Relaxed structures: Si0.25Ge0.75/Si on Ge(001)

Each layer is strained to the substrate's lattice, and an alloy is one quasirandom cell.

A superlattice of the two layers (Ge38Si58), relaxed in r2SCAN:
96
Lattice="7.9903 0 0 0 7.9903 0 0 0 32.4356" pbc="T T T"
Ge 7.982 0.004 0.69
Ge 4.001 3.998 0.675
Ge 7.985 3.992 0.67
Ge 4.004 7.988 0.681
Ge 2.002 0.01 2.09
Ge 1.995 3.987 2.077
Ge 5.996 4.019 2.101
Ge 5.989 7.969 2.125
Ge 2.018 2.005 3.514
Ge 5.972 2.011 3.514
Ge 1.991 5.989 3.472
Si 5.997 5.982 3.485
Si 3.997 2.031 4.887
Ge 7.988 2.003 4.923
Ge 4.017 5.96 4.85
Ge 7.967 5.987 4.878
Ge 4.004 0.019 6.214
Si 3.976 3.98 6.237
Si 7.982 7.975 6.247
Si 0.017 4.01 6.269
Si 2.003 4.002 7.574
Ge 5.984 4.024 7.603
Ge 1.977 7.984 7.596
Ge 6.012 7.961 7.627
Ge 1.992 2.03 8.969
Ge 5.997 2.003 8.993
Ge 2.025 5.96 8.985
Si 5.967 5.986 9.008
Ge 0 2.009 10.397
Ge 3.994 2.002 10.383
Si 4.018 5.987 10.353
Ge 7.967 5.98 10.365
Ge 3.999 7.952 11.747
Ge 4.006 4.033 11.76
Ge 7.981 4.002 11.806
Ge 7.988 7.983 11.783
Ge 2.011 4.004 13.179
Ge 5.98 4.024 13.213
Ge 2.01 7.981 13.173
Ge 5.982 7.961 13.195
Ge 2.034 1.996 14.586
Ge 5.958 1.993 14.595
Ge 2 5.994 14.589
Si 5.99 5.996 14.584
Ge 0.001 1.996 15.976
Si 3.995 1.995 15.988
Ge 4.025 5.994 15.973
Ge 7.961 5.994 15.97
Si 3.999 0.023 17.318
Si 7.986 0 17.334
Si 4 3.971 17.315
Si 7.986 3.995 17.331
Si 2.001 0 18.629
Si 5.99 0.007 18.638
Si 2.001 3.995 18.626
Si 5.99 3.987 18.636
Si 1.997 1.998 19.943
Si 2.002 5.992 19.941
Si 5.988 5.992 19.942
Si 5.993 1.998 19.956
Si 0.002 1.997 21.262
Si 3.993 1.998 21.262
Si 0 5.992 21.252
Si 3.995 5.992 21.26
Si 3.994 -0.001 22.573
Si 0.001 3.997 22.57
Si 3.994 3.995 22.573
Si 0.001 7.988 22.571
Si 5.993 -0.001 23.884
Si 1.997 3.996 23.885
Si 5.993 3.996 23.884
Si 1.997 7.989 23.885
Si 1.997 1.998 25.196
Si 5.993 1.998 25.197
Si 1.997 5.992 25.198
Si 5.993 5.992 25.198
Si 0.001 1.998 26.509
Si 3.995 1.998 26.509
Si 0.001 5.992 26.511
Si 3.994 5.992 26.51
Si 0.001 0.001 27.822
Si 3.994 0 27.821
Si 0.001 3.994 27.823
Si 3.994 3.995 27.825
Si 1.998 0.002 29.137
Si 5.993 -0.001 29.132
Si 1.997 3.994 29.141
Si 5.994 3.996 29.135
Si 5.992 1.996 30.443
Si 5.994 5.995 30.448
Si 1.998 1.996 30.457
Si 1.996 5.995 30.45
Si 4.003 1.997 31.759
Si 7.982 1.994 31.755
Si -0.001 5.997 31.76
Si 3.996 5.995 31.752
